Relaxed structures from a DFT study of tricarbonyl(1,3-cyclohexadiene)ruthenium adsorbed on bare α-MoO3(010)

They can include metastable forms and reference structures, such as a clean host or a free molecule. Learned potentials proposed many of the starting structures, and made any amorphous part.

A slab (C9H8Mo18O57Ru), relaxed in r2SCAN+rVV10 with the first 27 atoms held:
93
Lattice="11.0355 0 0 0 11.7096 0 0 0 27" pbc="T T F"
O 2.753 3.767 5
O 6.432 3.767 5
O 10.111 3.767 5
O 2.753 7.671 5
O 6.432 7.671 5
O 10.111 7.671 5
O 2.753 11.574 5
O 6.432 11.574 5
O 10.111 11.574 5
Mo 2.754 3.602 6.657
Mo 6.432 3.602 6.657
Mo 10.111 3.602 6.657
Mo 2.754 7.505 6.657
Mo 6.432 7.505 6.657
Mo 10.111 7.505 6.657
Mo 2.754 11.409 6.657
Mo 6.432 11.409 6.657
Mo 10.111 11.409 6.657
O 2.754 1.868 6.876
O 6.432 1.868 6.876
O 10.111 1.868 6.876
O 2.754 5.771 6.876
O 6.432 5.771 6.876
O 10.111 5.771 6.876
O 2.754 9.674 6.876
O 6.432 9.674 6.876
O 10.111 9.674 6.876
O 0.912 0.001 7.203
O 0.913 3.894 7.2
O 4.593 3.898 7.193
O 8.274 3.893 7.197
O 0.915 7.802 7.189
O 4.593 7.803 7.193
O 8.271 7.802 7.191
O 4.593 11.706 7.189
O 8.274 11.707 7.199
O 6.427 0 9.018
O 10.112 0.004 9.047
O 2.754 3.901 9.018
O 6.429 3.9 9.021
O 2.756 7.804 9.024
O 6.43 7.803 9.026
O 10.112 7.801 9.023
O 2.756 11.707 9.01
O 10.115 3.897 9.066
O 4.588 2.023 9.342
O 0.917 5.934 9.323
O 4.592 5.929 9.345
O 8.273 5.925 9.321
O 0.915 9.826 9.317
O 4.592 9.833 9.345
O 8.272 9.824 9.333
O 0.925 2.022 9.401
O 8.265 2.024 9.394
Mo 0.919 0.277 9.56
Mo 4.592 0.284 9.561
Mo 8.265 0.278 9.576
Mo 0.921 4.2 9.572
Mo 4.593 4.191 9.556
Mo 8.266 4.19 9.581
Mo 0.915 8.092 9.557
Mo 4.593 8.094 9.565
Mo 8.272 8.086 9.56
O 0.973 0.051 11.216
O 4.583 0.127 11.224
O 8.216 0.07 11.228
O 4.591 4.021 11.217
O 0.97 4.087 11.237
O 8.21 4.086 11.242
O 0.914 7.944 11.219
O 4.59 7.933 11.225
O 8.274 7.926 11.22
O 10.078 2.058 12.161
H 2.738 1.986 12.334
C 10.761 2.091 13.081
C 2.804 1.903 13.414
H 2.019 11.551 13.393
H 4.873 2.273 13.739
H 3.895 3.717 13.689
C 2.361 0.676 13.99
C 3.914 2.694 14.064
C 1.074 4.121 14.531
O 1.254 5.25 14.496
Ru 0.906 2.225 14.576
C 2.235 0.676 15.403
C 3.798 2.669 15.597
C 10.527 2.103 15.858
H 1.799 11.544 15.927
C 2.575 1.903 16.048
H 4.684 2.201 16.041
H 3.758 3.684 15.995
O 9.698 2.05 16.647
H 2.332 1.982 17.103

A slab (C9H8Mo18O57Ru), relaxed in r2SCAN+rVV10 with the first 27 atoms held:
93
Lattice="11.0355 0 0 0 11.7096 0 0 0 27" pbc="T T F"
O 2.753 3.767 5
O 6.432 3.767 5
O 10.111 3.767 5
O 2.753 7.671 5
O 6.432 7.671 5
O 10.111 7.671 5
O 2.753 11.574 5
O 6.432 11.574 5
O 10.111 11.574 5
Mo 2.754 3.602 6.657
Mo 6.432 3.602 6.657
Mo 10.111 3.602 6.657
Mo 2.754 7.505 6.657
Mo 6.432 7.505 6.657
Mo 10.111 7.505 6.657
Mo 2.754 11.409 6.657
Mo 6.432 11.409 6.657
Mo 10.111 11.409 6.657
O 2.754 1.868 6.876
O 6.432 1.868 6.876
O 10.111 1.868 6.876
O 2.754 5.771 6.876
O 6.432 5.771 6.876
O 10.111 5.771 6.876
O 2.754 9.674 6.876
O 6.432 9.674 6.876
O 10.111 9.674 6.876
O 0.917 3.902 7.201
O 4.591 3.901 7.199
O 8.272 3.899 7.19
O 0.916 7.796 7.201
O 4.591 7.796 7.196
O 8.272 7.801 7.193
O 0.914 11.708 7.19
O 4.593 11.707 7.19
O 8.271 11.705 7.193
O 6.436 3.904 9.016
O 10.109 3.903 9.014
O 6.435 7.804 9.022
O 10.109 7.805 9.019
O 2.754 11.707 9.021
O 6.434 11.706 9.026
O 10.109 11.707 9.023
O 2.752 3.907 9.051
O 2.752 7.799 9.06
O 0.915 2.021 9.335
O 4.593 2.02 9.334
O 8.272 2.025 9.339
O 8.275 5.928 9.346
O 0.918 9.835 9.306
O 4.589 9.831 9.322
O 8.273 9.831 9.35
O 0.905 5.929 9.4
O 4.598 5.928 9.389
Mo 0.914 0.284 9.556
Mo 4.593 0.283 9.56
Mo 8.271 0.287 9.564
Mo 0.909 4.183 9.573
Mo 4.599 4.184 9.575
Mo 8.272 4.188 9.556
Mo 0.91 8.104 9.561
Mo 4.6 8.097 9.578
Mo 8.271 8.092 9.562
O 0.913 0.113 11.216
O 4.59 0.122 11.22
O 8.274 0.13 11.225
O 0.863 3.97 11.228
O 4.647 3.98 11.228
O 8.274 4.02 11.217
O 8.271 7.925 11.225
O 0.854 8.001 11.228
O 4.654 7.989 11.239
O 2.778 6.001 12.191
H 10.136 6.27 12.337
C 2.088 5.966 13.105
C 10.062 6.32 13.419
H 10.975 8.328 13.47
H 8.85 4.575 13.625
H 7.971 6.08 13.713
C 8.895 5.584 14.033
C 10.575 7.498 14.037
O 0.359 2.849 14.404
C 0.606 3.963 14.476
Ru 0.887 5.844 14.586
C 10.685 7.446 15.451
C 8.997 5.551 15.566
H 8.969 4.523 15.931
C 2.293 5.836 15.884
H 8.137 6.059 16.019
H 0.131 8.242 16.005
C 10.261 6.223 16.053
O 3.114 5.814 16.681
H 10.487 6.096 17.107

A slab (C9H8Mo18O57Ru), relaxed in r2SCAN+rVV10 with the first 27 atoms held:
93
Lattice="11.0355 0 0 0 11.7096 0 0 0 27" pbc="T T F"
O 2.753 3.767 5
O 6.432 3.767 5
O 10.111 3.767 5
O 2.753 7.671 5
O 6.432 7.671 5
O 10.111 7.671 5
O 2.753 11.574 5
O 6.432 11.574 5
O 10.111 11.574 5
Mo 2.754 3.602 6.657
Mo 6.432 3.602 6.657
Mo 10.111 3.602 6.657
Mo 2.754 7.505 6.657
Mo 6.432 7.505 6.657
Mo 10.111 7.505 6.657
Mo 2.754 11.409 6.657
Mo 6.432 11.409 6.657
Mo 10.111 11.409 6.657
O 2.754 1.868 6.876
O 6.432 1.868 6.876
O 10.111 1.868 6.876
O 2.754 5.771 6.876
O 6.432 5.771 6.876
O 10.111 5.771 6.876
O 2.754 9.674 6.876
O 6.432 9.674 6.876
O 10.111 9.674 6.876
O 0.914 3.9 7.191
O 4.593 3.899 7.188
O 8.272 3.899 7.193
O 0.916 7.803 7.2
O 4.591 7.807 7.202
O 8.273 7.802 7.191
O 0.917 11.7 7.199
O 4.59 11.699 7.201
O 8.271 11.704 7.192
O 2.753 3.897 9.026
O 6.436 3.898 9.021
O 10.108 3.9 9.028
O 2.753 7.811 9.035
O 6.436 7.805 9.004
O 10.108 7.805 9.032
O 6.434 11.707 9.018
O 10.106 11.705 9.023
O 2.756 11.703 9.072
O 0.915 2.025 9.322
O 4.592 2.031 9.314
O 8.271 2.025 9.348
O 0.916 5.924 9.337
O 4.593 5.919 9.304
O 8.27 5.929 9.342
O 8.268 9.829 9.347
O 0.909 9.83 9.389
O 4.603 9.831 9.409
Mo 0.906 0.292 9.58
Mo 4.599 0.299 9.572
Mo 8.27 0.287 9.564
Mo 0.915 4.186 9.563
Mo 4.594 4.188 9.555
Mo 8.271 4.191 9.564
Mo 0.912 8.087 9.576
Mo 4.598 8.084 9.55
Mo 8.269 8.091 9.562
O 8.262 0.121 11.225
O 0.838 0.183 11.24
O 4.668 0.198 11.236
O 0.913 4.024 11.222
O 4.604 4.043 11.216
O 8.266 4.033 11.224
O 4.644 7.831 11.2
O 0.897 7.887 11.232
O 8.247 7.926 11.224
O 2.787 9.986 12.139
H 6.089 9.947 12.366
C 3.168 9.484 13.097
H 6.225 7.635 13.274
C 6.429 9.828 13.398
H 7.524 9.852 13.358
O 3.123 5.83 13.709
H 5.329 11.683 13.673
C 5.989 8.479 13.912
C 3.387 6.873 14.1
C 5.888 10.967 14.276
Ru 3.872 8.643 14.647
H 6.717 11.525 14.728
C 5.931 8.223 15.315
C 5.004 10.44 15.384
H 6.159 7.255 15.744
C 2.337 8.868 15.768
H 4.446 11.188 15.937
C 5.396 9.271 16.106
O 1.419 9.029 16.434
H 5.199 9.136 17.162

A slab (C9H8Mo18O57Ru), relaxed in r2SCAN+rVV10 with the first 27 atoms held:
93
Lattice="11.0355 0 0 0 11.7096 0 0 0 27" pbc="T T F"
O 2.753 3.767 5
O 6.432 3.767 5
O 10.111 3.767 5
O 2.753 7.671 5
O 6.432 7.671 5
O 10.111 7.671 5
O 2.753 11.574 5
O 6.432 11.574 5
O 10.111 11.574 5
Mo 2.754 3.602 6.657
Mo 6.432 3.602 6.657
Mo 10.111 3.602 6.657
Mo 2.754 7.505 6.657
Mo 6.432 7.505 6.657
Mo 10.111 7.505 6.657
Mo 2.754 11.409 6.657
Mo 6.432 11.409 6.657
Mo 10.111 11.409 6.657
O 2.754 1.868 6.876
O 6.432 1.868 6.876
O 10.111 1.868 6.876
O 2.754 5.771 6.876
O 6.432 5.771 6.876
O 10.111 5.771 6.876
O 2.754 9.674 6.876
O 6.432 9.674 6.876
O 10.111 9.674 6.876
O 0.914 3.904 7.202
O 4.594 3.899 7.193
O 8.272 3.9 7.197
O 0.912 7.795 7.202
O 4.593 7.8 7.194
O 8.274 7.796 7.199
O 0.915 11.705 7.188
O 4.594 11.706 7.193
O 8.271 11.706 7.192
O 2.757 3.901 9.008
O 6.431 3.901 9.03
O 10.11 3.906 9.028
O 2.756 7.802 9.021
O 6.428 7.801 9.025
O 2.758 11.703 9.021
O 6.431 11.706 9.028
O 10.11 11.702 9.027
O 10.114 7.799 9.069
O 0.915 2.014 9.302
O 4.592 2.024 9.339
O 8.273 2.021 9.338
O 0.914 9.835 9.32
O 4.593 9.83 9.348
O 8.272 9.83 9.328
O 0.922 5.925 9.409
O 4.591 5.924 9.354
O 8.268 5.926 9.384
Mo 0.917 4.178 9.549
Mo 0.916 0.282 9.555
Mo 4.593 0.285 9.564
Mo 8.272 0.282 9.564
Mo 4.593 4.184 9.562
Mo 8.271 4.183 9.575
Mo 0.921 8.102 9.574
Mo 4.593 8.092 9.566
Mo 8.265 8.096 9.58
O 0.929 0.14 11.217
O 4.587 0.13 11.225
O 8.27 0.122 11.223
O 0.947 3.923 11.198
O 4.579 4.013 11.224
O 8.262 3.989 11.231
O 4.585 7.93 11.227
O 0.986 7.995 11.238
O 8.207 7.979 11.24
H 2.458 6.002 12.321
O 10.169 6.069 12.261
H 2.624 3.672 13.177
C 10.596 5.538 13.183
C 2.838 5.863 13.337
H 3.93 5.888 13.255
O 10.578 1.868 13.703
H 1.742 7.707 13.692
C 2.418 4.504 13.842
C 10.861 2.9 14.107
C 2.333 6.985 14.257
Ru 0.336 4.656 14.677
H 3.179 7.542 14.677
C 2.423 4.22 15.24
C 1.506 6.436 15.398
H 2.669 3.242 15.638
C 9.889 4.851 15.87
H 0.975 7.173 15.992
C 1.928 5.253 16.075
O 9.001 4.995 16.579
H 1.779 5.096 17.137
